Relaxed structures from a DFT study of Nb on Si's site in SiGe (F-43m)

They can include metastable forms and reference structures, such as a clean host or a free molecule. Learned potentials proposed many of the starting structures, and made any amorphous part.

A periodic cell (Ge108NbSi107, charge -1, net moment 2 μB), relaxed in HSE06:
216
Lattice="-0.0001 0 -16.6403 16.6402 0 0.0001 0 -16.6402 0" pbc="T T T"
Ge 16.564 -16.564 -16.564
Ge 11.086 -11.086 -16.638
Ge 8.328 -8.328 -16.638
Ge 2.849 -2.849 -16.564
Si 6.93 -15.257 -15.257
Si 12.48 -15.252 -15.252
Si 4.156 -12.483 -15.257
Si 9.706 -12.48 -15.252
Si 15.252 -12.48 -15.252
Si 1.387 -9.707 -15.253
Si 6.934 -9.707 -15.252
Si 12.48 -9.706 -15.252
Si 4.161 -6.934 -15.252
Si 9.707 -6.934 -15.252
Si 15.257 -6.93 -15.257
Si 6.934 -4.161 -15.252
Si 12.483 -4.156 -15.257
Si 9.707 -1.387 -15.253
Si 1.372 -15.227 -15.227
Si 1.401 -4.186 -15.227
Si 4.186 -1.401 -15.227
Si 15.227 -1.372 -15.227
Ge 5.544 -13.869 -13.869
Ge 11.093 -13.867 -13.867
Ge 2.774 -11.093 -13.866
Ge 8.319 -11.094 -13.866
Ge 13.867 -11.093 -13.866
Ge -0.001 -8.321 -13.866
Ge 5.547 -8.32 -13.867
Ge 11.094 -8.319 -13.866
Ge 8.32 -5.547 -13.867
Ge 13.869 -5.544 -13.869
Ge 0.001 -2.772 -13.874
Ge 11.093 -2.774 -13.866
Ge 2.772 -0.001 -13.874
Ge 8.321 0.001 -13.866
Ge 0.005 -13.842 -13.842
Ge 2.769 -5.571 -13.842
Ge 5.571 -2.769 -13.842
Ge 13.842 -0.005 -13.842
Si 4.156 -15.257 -12.483
Si 9.706 -15.252 -12.48
Si 15.252 -15.252 -12.48
Si 1.387 -12.464 -12.464
Si 6.931 -12.482 -12.482
Si 12.48 -12.48 -12.48
Si 4.161 -9.707 -12.48
Si 9.707 -9.707 -12.48
Si 15.252 -9.706 -12.48
Si 1.386 -6.95 -12.464
Si 6.933 -6.933 -12.48
Si 12.482 -6.931 -12.482
Si 4.161 -4.161 -12.48
Si 9.707 -4.161 -12.48
Si 15.257 -4.156 -12.483
Si 1.387 -1.387 -12.484
Si 6.95 -1.386 -12.464
Si 12.464 -1.387 -12.464
Ge 11.086 -16.638 -11.086
Ge 2.774 -13.866 -11.093
Ge 8.319 -13.866 -11.094
Ge 13.867 -13.867 -11.093
Ge 5.547 -11.094 -11.094
Ge 11.094 -11.094 -11.094
Ge 16.638 -11.086 -11.086
Ge 2.775 -8.328 -11.086
Ge 8.32 -8.32 -11.094
Ge 13.866 -8.319 -11.094
Ge -0.001 -5.547 -11.093
Ge 5.547 -5.547 -11.093
Ge 11.094 -5.547 -11.094
Ge 2.773 -2.773 -11.095
Ge 8.328 -2.775 -11.086
Ge 13.866 -2.774 -11.093
Ge 0 0 -11.095
Ge 5.547 0.001 -11.093
Si 1.387 -15.253 -9.707
Si 6.934 -15.252 -9.707
Si 12.48 -15.252 -9.706
Si 4.161 -12.48 -9.707
Si 9.707 -12.48 -9.707
Si 15.252 -12.48 -9.706
Si 1.387 -9.707 -9.707
Si 6.933 -9.707 -9.707
Si 12.48 -9.707 -9.707
Si 4.161 -6.934 -9.706
Si 9.707 -6.933 -9.707
Si 15.252 -6.934 -9.707
Si 1.387 -4.16 -9.707
Si 6.934 -4.161 -9.706
Si 12.48 -4.161 -9.707
Si 4.16 -1.387 -9.707
Si 9.707 -1.387 -9.707
Si 15.253 -1.387 -9.707
Ge 8.328 -16.638 -8.328
Ge -0.001 -13.866 -8.321
Ge 5.547 -13.867 -8.32
Ge 11.094 -13.866 -8.319
Ge 2.775 -11.086 -8.328
Ge 8.32 -11.094 -8.32
Ge 13.866 -11.094 -8.319
Ge 5.547 -8.319 -8.319
Ge 11.094 -8.32 -8.32
Ge 16.638 -8.328 -8.328
Ge 2.774 -5.547 -8.321
Ge 8.319 -5.547 -8.319
Ge 13.867 -5.547 -8.32
Ge 0 -2.773 -8.319
Ge 5.547 -2.774 -8.321
Ge 11.086 -2.775 -8.328
Ge 2.773 0 -8.319
Ge 13.866 0.001 -8.32
Si 4.161 -15.252 -6.934
Si 9.707 -15.252 -6.933
Si 15.258 -15.257 -6.93
Si 1.386 -12.464 -6.95
Si 6.933 -12.48 -6.933
Si 12.482 -12.482 -6.931
Si 4.161 -9.706 -6.934
Si 9.707 -9.707 -6.933
Si 15.252 -9.707 -6.933
Si 1.387 -6.95 -6.95
Si 6.932 -6.931 -6.932
Si 12.48 -6.933 -6.933
Si 4.156 -4.156 -6.93
Si 9.706 -4.161 -6.934
Si 15.252 -4.161 -6.933
Si 1.387 -1.387 -6.93
Si 6.95 -1.387 -6.95
Si 12.464 -1.386 -6.95
Ge 2.769 -13.842 -5.571
Ge 0.005 -5.571 -5.571
Ge 13.842 -2.769 -5.571
Ge 5.571 -0.005 -5.571
Ge 8.32 -13.867 -5.547
Ge 13.869 -13.869 -5.544
Ge -0.001 -11.093 -5.547
Ge 5.547 -11.093 -5.547
Ge 11.094 -11.094 -5.547
Ge 2.775 -8.321 -5.547
Ge 8.319 -8.319 -5.547
Ge 13.867 -8.32 -5.547
Ge 5.544 -5.544 -5.544
Ge 11.093 -5.547 -5.547
Ge 2.772 -2.772 -5.54
Ge 8.321 -2.774 -5.547
Ge 0.002 -0.002 -5.54
Ge 11.093 0.001 -5.547
Si 6.934 -15.252 -4.161
Si 12.484 -15.257 -4.156
Si 1.401 -15.227 -4.186
Si 4.161 -12.48 -4.161
Si 9.707 -12.48 -4.161
Si 15.258 -12.484 -4.156
Si 1.387 -9.707 -4.16
Si 6.934 -9.706 -4.161
Si 12.48 -9.707 -4.161
Si 4.156 -6.93 -4.156
Si 9.706 -6.934 -4.161
Si 15.252 -6.934 -4.161
Si 1.372 -4.186 -4.186
Si 6.93 -4.156 -4.156
Si 12.48 -4.161 -4.161
Si 4.186 -1.372 -4.186
Si 9.707 -1.387 -4.16
Si 15.227 -1.401 -4.186
Ge 2.85 -16.564 -2.849
Ge 0.002 -13.874 -2.772
Ge 11.093 -13.866 -2.774
Ge 5.571 -13.842 -2.769
Ge 2.773 -11.095 -2.773
Ge 8.328 -11.086 -2.775
Ge 13.866 -11.093 -2.774
Ge 0 -8.319 -2.773
Ge 5.547 -8.321 -2.774
Ge 11.086 -8.328 -2.775
Ge 13.842 -5.571 -2.769
Ge 2.772 -5.54 -2.772
Ge 8.321 -5.547 -2.774
Ge 5.54 -2.772 -2.772
Ge 11.095 -2.773 -2.773
Ge 16.564 -2.849 -2.849
Ge 8.319 0 -2.773
Ge 13.874 -0.002 -2.772
Si 9.707 -15.253 -1.387
Si 4.186 -15.227 -1.401
Si 15.228 -15.227 -1.372
Si 1.387 -12.484 -1.387
Si 6.95 -12.464 -1.386
Si 12.464 -12.464 -1.387
Si 4.16 -9.707 -1.387
Si 9.707 -9.707 -1.387
Si 15.253 -9.707 -1.386
Si 1.387 -6.93 -1.387
Si 6.95 -6.95 -1.387
Si 12.464 -6.95 -1.386
Si 4.186 -4.186 -1.372
Si 9.707 -4.16 -1.387
Si 15.227 -4.186 -1.401
Nb 1.387 -1.387 -1.387
Si 6.93 -1.387 -1.387
Si 12.484 -1.387 -1.387
Ge 2.772 -13.874 -0.002
Ge 8.321 -13.866 0.001
Ge 13.843 -13.842 -0.005
Ge 0 -11.095 0
Ge 5.547 -11.093 0.001
Ge 2.773 -8.319 0
Ge 13.866 -8.321 0.001
Ge 5.571 -5.571 -0.005
Ge 0.002 -5.54 -0.001
Ge 11.093 -5.547 0.001
Ge 8.319 -2.773 0
Ge 13.874 -2.772 -0.001
Ge 5.54 -0.001 -0.001
Ge 11.095 0 0

A periodic cell (Ge108NbSi107, charge +1), relaxed in HSE06:
216
Lattice="-0.0001 0 -16.6403 16.6402 0 0.0001 0 -16.6402 0" pbc="T T T"
Ge 8.326 -13.863 -16.637
Ge 13.894 -13.895 -16.615
Ge 2.779 -13.848 -16.635
Ge 0.001 -11.088 -16.636
Ge 11.099 -11.099 -16.637
Ge 13.862 -8.326 -16.637
Ge -0.002 -5.56 -16.627
Ge 13.848 -2.779 -16.634
Ge 5.56 0.001 -16.627
Ge 11.088 -0.001 -16.636
Ge 16.634 -16.634 -16.384
Si 1.374 -4.055 -15.359
Si 4.055 -1.374 -15.359
Si 1.387 -9.7 -15.253
Si 6.926 -9.69 -15.254
Si 4.144 -6.903 -15.27
Si 9.689 -6.926 -15.254
Si 6.903 -4.144 -15.27
Si 9.7 -1.388 -15.253
Si 12.471 -15.259 -15.243
Si 1.422 -15.178 -15.166
Si 6.942 -15.246 -15.245
Si 4.168 -12.466 -15.245
Si 9.705 -12.474 -15.249
Si 15.259 -12.472 -15.243
Si 12.474 -9.705 -15.249
Si 15.246 -6.942 -15.245
Si 12.466 -4.168 -15.245
Si 15.177 -1.422 -15.166
Ge 8.32 -16.638 -13.863
Ge 5.55 -13.861 -13.864
Ge 11.09 -13.859 -13.862
Ge 2.773 -11.082 -13.864
Ge 8.314 -11.082 -13.87
Ge 13.859 -11.09 -13.862
Ge 5.534 -8.296 -13.88
Ge 11.081 -8.314 -13.87
Ge 16.637 -8.321 -13.863
Ge 2.745 -5.481 -13.933
Ge 8.296 -5.534 -13.88
Ge 13.861 -5.55 -13.864
Ge -0.002 -2.787 -13.853
Ge 11.082 -2.774 -13.864
Ge 5.48 -2.745 -13.933
Ge 2.787 0.001 -13.853
Ge 13.823 -16.63 -13.819
Ge 16.629 -13.823 -13.819
Si 9.706 -15.252 -12.475
Si 15.25 -15.25 -12.464
Si 4.169 -15.246 -12.471
Si 1.395 -12.455 -12.455
Si 6.933 -12.47 -12.48
Si 12.48 -12.48 -12.472
Si 4.159 -9.69 -12.488
Si 9.703 -9.703 -12.48
Si 15.252 -9.706 -12.475
Si 1.382 -6.898 -12.516
Si 6.925 -6.926 -12.488
Si 12.47 -6.933 -12.48
Si 9.689 -4.16 -12.488
Si 15.246 -4.169 -12.471
Si 4.144 -4.144 -12.511
Si 1.381 -1.381 -12.48
Si 6.898 -1.383 -12.516
Si 12.454 -1.395 -12.454
Ge 5.55 -16.638 -11.093
Ge 11.084 -16.637 -11.079
Ge 2.776 -13.863 -11.088
Ge 8.319 -13.86 -11.094
Ge 13.865 -13.865 -11.08
Ge 5.544 -11.082 -11.099
Ge 11.09 -11.09 -11.093
Ge 16.637 -11.084 -11.079
Ge 2.766 -8.299 -11.115
Ge 8.314 -8.314 -11.1
Ge 13.86 -8.319 -11.094
Ge 16.637 -5.55 -11.093
Ge 5.534 -5.534 -11.118
Ge 11.081 -5.544 -11.099
Ge 2.77 -2.77 -11.101
Ge 8.298 -2.767 -11.115
Ge 13.862 -2.776 -11.088
Ge -0.001 0.001 -11.087
Si 1.388 -15.252 -9.705
Si 6.938 -15.252 -9.707
Si 12.481 -15.257 -9.696
Si 4.165 -12.474 -9.708
Si 9.708 -12.479 -9.706
Si 15.257 -12.481 -9.696
Si 1.392 -9.702 -9.712
Si 6.933 -9.703 -9.711
Si 12.479 -9.708 -9.706
Si 4.159 -6.926 -9.724
Si 9.703 -6.933 -9.711
Si 15.252 -6.938 -9.707
Si 1.387 -4.161 -9.714
Si 6.926 -4.16 -9.724
Si 12.474 -4.165 -9.708
Si 4.161 -1.388 -9.714
Si 9.701 -1.392 -9.712
Si 15.252 -1.389 -9.705
Ge 8.334 -16.637 -8.329
Ge 0.006 -13.873 -8.311
Ge 5.552 -13.859 -8.323
Ge 11.096 -13.866 -8.318
Ge 2.776 -11.099 -8.314
Ge 8.321 -11.09 -8.323
Ge 13.866 -11.096 -8.318
Ge 5.544 -8.314 -8.332
Ge 11.09 -8.321 -8.323
Ge 16.637 -8.334 -8.329
Ge 13.859 -5.552 -8.323
Ge 2.774 -5.55 -8.331
Ge 8.314 -5.544 -8.332
Ge 0.001 -2.778 -8.326
Ge 5.55 -2.774 -8.331
Ge 11.099 -2.776 -8.314
Ge 2.778 -0.001 -8.326
Ge 13.873 -0.006 -8.311
Si 1.395 -6.959 -6.959
Si 6.959 -1.395 -6.959
Si 4.17 -15.259 -6.942
Si 9.718 -15.257 -6.932
Si 15.257 -15.257 -6.925
Si 1.394 -12.5 -6.914
Si 6.942 -12.48 -6.934
Si 12.483 -12.483 -6.931
Si 4.165 -9.705 -6.94
Si 9.708 -9.708 -6.935
Si 15.257 -9.718 -6.932
Si 6.933 -6.933 -6.943
Si 12.48 -6.942 -6.934
Si 4.168 -4.168 -6.948
Si 9.705 -4.165 -6.94
Si 15.259 -4.17 -6.942
Si 1.394 -1.394 -6.944
Si 12.5 -1.394 -6.914
Ge 5.595 -16.63 -5.59
Ge 5.552 -11.09 -5.554
Ge 2.776 -8.326 -5.551
Ge 8.319 -8.319 -5.554
Ge 11.09 -5.552 -5.554
Ge 16.63 -5.595 -5.59
Ge 5.55 -5.55 -5.553
Ge 2.779 -2.779 -5.566
Ge 8.326 -2.776 -5.551
Ge 2.798 -13.895 -5.519
Ge 8.334 -13.865 -5.549
Ge 13.87 -13.87 -5.543
Ge 0.006 -11.103 -5.541
Ge 11.096 -11.096 -5.548
Ge 13.865 -8.334 -5.549
Ge 13.894 -2.798 -5.519
Ge 0.015 -0.015 -5.545
Ge 11.103 -0.006 -5.541
Si 6.95 -15.25 -4.164
Si 12.489 -15.257 -4.156
Si 4.17 -12.471 -4.155
Si 9.718 -12.481 -4.156
Si 15.257 -12.489 -4.156
Si 1.389 -9.709 -4.161
Si 6.938 -9.706 -4.162
Si 12.481 -9.718 -4.156
Si 4.169 -6.942 -4.168
Si 9.706 -6.938 -4.162
Si 15.25 -6.95 -4.163
Si 1.422 -4.248 -4.236
Si 6.942 -4.169 -4.168
Si 12.471 -4.17 -4.155
Si 4.247 -1.422 -4.236
Si 9.709 -1.389 -4.161
Si 1.394 -15.303 -4.11
Si 15.303 -1.394 -4.11
Ge 3.029 -16.634 -2.78
Ge 0.015 -13.868 -2.759
Ge 11.103 -13.873 -2.767
Ge 5.595 -13.823 -2.784
Ge 2.778 -11.088 -2.773
Ge 8.334 -11.084 -2.777
Ge 13.873 -11.103 -2.767
Ge -0.001 -8.326 -2.774
Ge 5.55 -8.32 -2.776
Ge 11.084 -8.334 -2.777
Ge 2.787 -5.56 -2.775
Ge 8.32 -5.55 -2.776
Ge 13.823 -5.595 -2.784
Ge 16.634 -3.029 -2.78
Ge 5.56 -2.787 -2.775
Ge 11.088 -2.778 -2.773
Ge 8.326 0.001 -2.774
Ge 13.868 -0.015 -2.759
Nb 0.868 -0.868 -1.905
Si 9.709 -15.252 -1.385
Si 15.304 -15.304 -1.379
Si 4.248 -15.178 -1.351
Si 1.394 -12.47 -1.379
Si 6.959 -12.455 -1.378
Si 12.5 -12.5 -1.379
Si 4.161 -9.7 -1.386
Si 9.702 -9.702 -1.381
Si 15.252 -9.709 -1.385
Si 12.454 -6.959 -1.378
Si 1.381 -6.934 -1.393
Si 6.898 -6.898 -1.391
Si 9.7 -4.161 -1.386
Si 15.178 -4.248 -1.351
Si 4.055 -4.055 -1.4
Si 6.934 -1.381 -1.393
Si 12.47 -1.394 -1.379
Ge 2.5 -2.501 -0.273
Ge 5.55 -11.082 0
Ge 2.77 -8.313 -0.003
Ge 8.298 -8.299 -0.007
Ge 5.481 -5.481 -0.028
Ge 11.082 -5.55 0
Ge 8.313 -2.77 -0.003

A periodic cell (Ge108NbSi107, net moment 1 μB), relaxed in HSE06:
216
Lattice="-0.0001 0 -16.6403 16.6402 0 0.0001 0 -16.6402 0" pbc="T T T"
Ge 16.567 -16.543 -16.568
Ge 5.55 -11.09 -16.639
Ge 11.085 -11.087 -16.638
Ge 8.328 -8.326 -16.638
Ge 13.863 -8.324 -16.639
Ge 2.847 -2.871 -16.567
Si 6.933 -15.254 -15.254
Si 12.48 -15.252 -15.255
Si 4.162 -12.475 -15.251
Si 9.707 -12.481 -15.252
Si 15.251 -12.473 -15.251
Si 1.387 -9.707 -15.251
Si 6.937 -9.707 -15.251
Si 12.477 -9.707 -15.251
Si 4.163 -6.941 -15.251
Si 9.707 -6.932 -15.252
Si 15.251 -6.939 -15.251
Si 6.934 -4.162 -15.255
Si 12.481 -4.159 -15.254
Si 9.707 -1.387 -15.253
Si 1.385 -15.214 -15.223
Si 1.388 -4.2 -15.223
Si 4.174 -1.382 -15.24
Si 15.24 -1.391 -15.24
Ge 2.768 -16.638 -13.867
Ge 5.546 -13.867 -13.867
Ge 11.094 -13.867 -13.865
Ge 2.775 -11.09 -13.863
Ge 8.321 -11.095 -13.865
Ge 13.863 -11.091 -13.863
Ge 5.55 -8.323 -13.863
Ge 11.093 -8.318 -13.865
Ge 16.638 -8.324 -13.863
Ge 8.32 -5.546 -13.865
Ge 13.867 -5.546 -13.867
Ge 0.006 -2.776 -13.867
Ge 5.558 -2.773 -13.856
Ge 11.093 -2.774 -13.866
Ge 8.321 0.001 -13.867
Ge 13.856 0 -13.856
Ge -0.001 -13.838 -13.843
Ge 2.775 -5.576 -13.843
Si 4.159 -15.254 -12.481
Si 9.706 -15.253 -12.479
Si 15.255 -15.252 -12.48
Si 1.389 -12.464 -12.465
Si 6.934 -12.481 -12.48
Si 12.479 -12.481 -12.479
Si 4.163 -9.707 -12.477
Si 9.707 -9.707 -12.48
Si 15.251 -9.707 -12.477
Si 1.384 -6.949 -12.464
Si 6.934 -6.933 -12.479
Si 12.48 -6.932 -12.48
Si 4.159 -4.162 -12.48
Si 9.707 -4.16 -12.479
Si 15.254 -4.159 -12.481
Si 1.387 -1.387 -12.479
Si 6.941 -1.385 -12.473
Si 12.473 -1.388 -12.473
Ge 2.774 -13.866 -11.092
Ge 8.32 -13.867 -11.093
Ge 13.865 -13.867 -11.094
Ge 5.548 -11.095 -11.093
Ge 11.093 -11.093 -11.093
Ge 16.638 -11.087 -11.086
Ge 2.776 -8.326 -11.086
Ge 8.32 -8.32 -11.093
Ge 13.865 -8.318 -11.093
Ge -0.001 -5.547 -11.092
Ge 5.548 -5.546 -11.094
Ge 11.093 -5.547 -11.093
Ge 2.774 -2.773 -11.093
Ge 8.323 -2.774 -11.09
Ge 13.866 -2.774 -11.093
Ge 0 0 -11.093
Ge 5.547 0.001 -11.093
Ge 11.09 0.001 -11.09
Si 1.387 -15.253 -9.707
Si 6.934 -15.253 -9.707
Si 12.48 -15.253 -9.706
Si 4.162 -12.481 -9.707
Si 9.707 -12.48 -9.707
Si 15.252 -12.481 -9.707
Si 1.387 -9.707 -9.707
Si 6.934 -9.707 -9.707
Si 12.48 -9.707 -9.707
Si 4.162 -6.932 -9.707
Si 9.707 -6.933 -9.707
Si 15.252 -6.932 -9.707
Si 1.387 -4.16 -9.707
Si 6.934 -4.16 -9.706
Si 12.48 -4.16 -9.707
Si 4.161 -1.387 -9.707
Si 9.707 -1.387 -9.707
Si 15.253 -1.387 -9.707
Ge -0.001 -13.866 -8.321
Ge 5.548 -13.867 -8.32
Ge 11.093 -13.867 -8.32
Ge 2.776 -11.087 -8.328
Ge 8.32 -11.093 -8.32
Ge 13.865 -11.095 -8.321
Ge 5.549 -8.318 -8.321
Ge 11.093 -8.32 -8.32
Ge 16.638 -8.326 -8.328
Ge 2.774 -5.547 -8.321
Ge 8.32 -5.547 -8.32
Ge 13.865 -5.546 -8.32
Ge 0 -2.773 -8.32
Ge 5.547 -2.774 -8.321
Ge 11.09 -2.774 -8.323
Ge 2.774 0 -8.32
Ge 8.323 0.001 -8.323
Ge 13.866 0.001 -8.321
Si 4.159 -15.252 -6.934
Si 9.707 -15.253 -6.934
Si 15.254 -15.254 -6.932
Si 1.384 -12.464 -6.949
Si 6.934 -12.481 -6.934
Si 12.48 -12.481 -6.933
Si 4.163 -9.707 -6.937
Si 9.707 -9.707 -6.934
Si 15.251 -9.707 -6.937
Si 1.389 -6.949 -6.949
Si 6.934 -6.932 -6.934
Si 12.479 -6.933 -6.934
Si 4.159 -4.159 -6.933
Si 9.706 -4.16 -6.934
Si 15.255 -4.162 -6.934
Si 1.387 -1.387 -6.934
Si 6.941 -1.388 -6.941
Si 12.473 -1.385 -6.941
Ge 2.775 -13.838 -5.571
Ge 5.55 -11.091 -5.55
Ge 16.638 -11.09 -5.55
Ge 2.775 -8.324 -5.55
Ge 13.863 -8.323 -5.55
Ge -0.001 -5.576 -5.571
Ge 13.856 -2.773 -5.557
Ge 5.557 0 -5.557
Ge 0.006 -16.638 -5.546
Ge 8.32 -13.867 -5.548
Ge 13.867 -13.867 -5.546
Ge 11.093 -11.095 -5.548
Ge 8.321 -8.318 -5.548
Ge 5.546 -5.546 -5.546
Ge 11.094 -5.546 -5.548
Ge 2.768 -2.776 -5.546
Ge 8.321 -2.774 -5.547
Ge 11.093 0.001 -5.547
Si 6.934 -15.252 -4.159
Si 12.481 -15.254 -4.159
Si 1.388 -15.214 -4.19
Si 4.163 -12.473 -4.163
Si 9.707 -12.481 -4.162
Si 15.251 -12.475 -4.162
Si 1.387 -9.707 -4.163
Si 6.937 -9.707 -4.163
Si 12.477 -9.707 -4.162
Si 4.162 -6.939 -4.162
Si 9.707 -6.932 -4.162
Si 15.251 -6.941 -4.163
Si 1.385 -4.2 -4.19
Si 6.933 -4.159 -4.159
Si 12.48 -4.162 -4.159
Si 4.174 -1.391 -4.174
Si 9.707 -1.387 -4.161
Si 15.239 -1.382 -4.174
Ge 13.867 -16.637 -2.768
Ge 2.846 -16.543 -2.846
Ge 11.092 -13.866 -2.774
Ge 16.638 -13.856 -2.775
Ge 5.571 -13.838 -2.775
Ge 2.774 -11.09 -2.775
Ge 8.328 -11.087 -2.776
Ge 13.863 -11.09 -2.775
Ge -0.001 -8.323 -2.775
Ge 5.55 -8.324 -2.775
Ge 11.086 -8.326 -2.776
Ge 2.775 -5.558 -2.775
Ge 13.843 -5.576 -2.775
Ge 8.321 -5.547 -2.774
Ge 16.567 -2.871 -2.846
Ge 5.546 -2.776 -2.768
Ge 11.093 -2.773 -2.774
Ge 8.32 0 -2.774
Si 9.707 -15.253 -1.387
Si 4.191 -15.213 -1.388
Si 15.223 -15.213 -1.385
Si 1.387 -12.474 -1.387
Si 6.949 -12.464 -1.384
Si 12.464 -12.464 -1.389
Si 4.163 -9.707 -1.387
Si 9.707 -9.707 -1.387
Si 15.251 -9.707 -1.387
Si 1.387 -6.94 -1.387
Si 6.949 -6.95 -1.389
Si 12.464 -6.95 -1.384
Si 4.191 -4.2 -1.385
Si 9.707 -4.16 -1.387
Si 15.223 -4.2 -1.388
Nb 1.387 -1.387 -1.387
Si 6.934 -1.387 -1.387
Si 12.479 -1.387 -1.387
Ge 5.546 -16.637 -0.006
Ge 2.775 -13.856 0.002
Ge 8.321 -13.866 0.001
Ge 13.843 -13.838 0.001
Ge -0.001 -11.09 0.001
Ge 2.775 -8.323 0.001
Ge 5.571 -5.576 0.001
Ge 16.638 -5.558 0.002
Ge 11.092 -5.547 0.001
Ge 8.32 -2.773 0
Ge 13.867 -2.776 -0.006
Ge 11.093 0 0
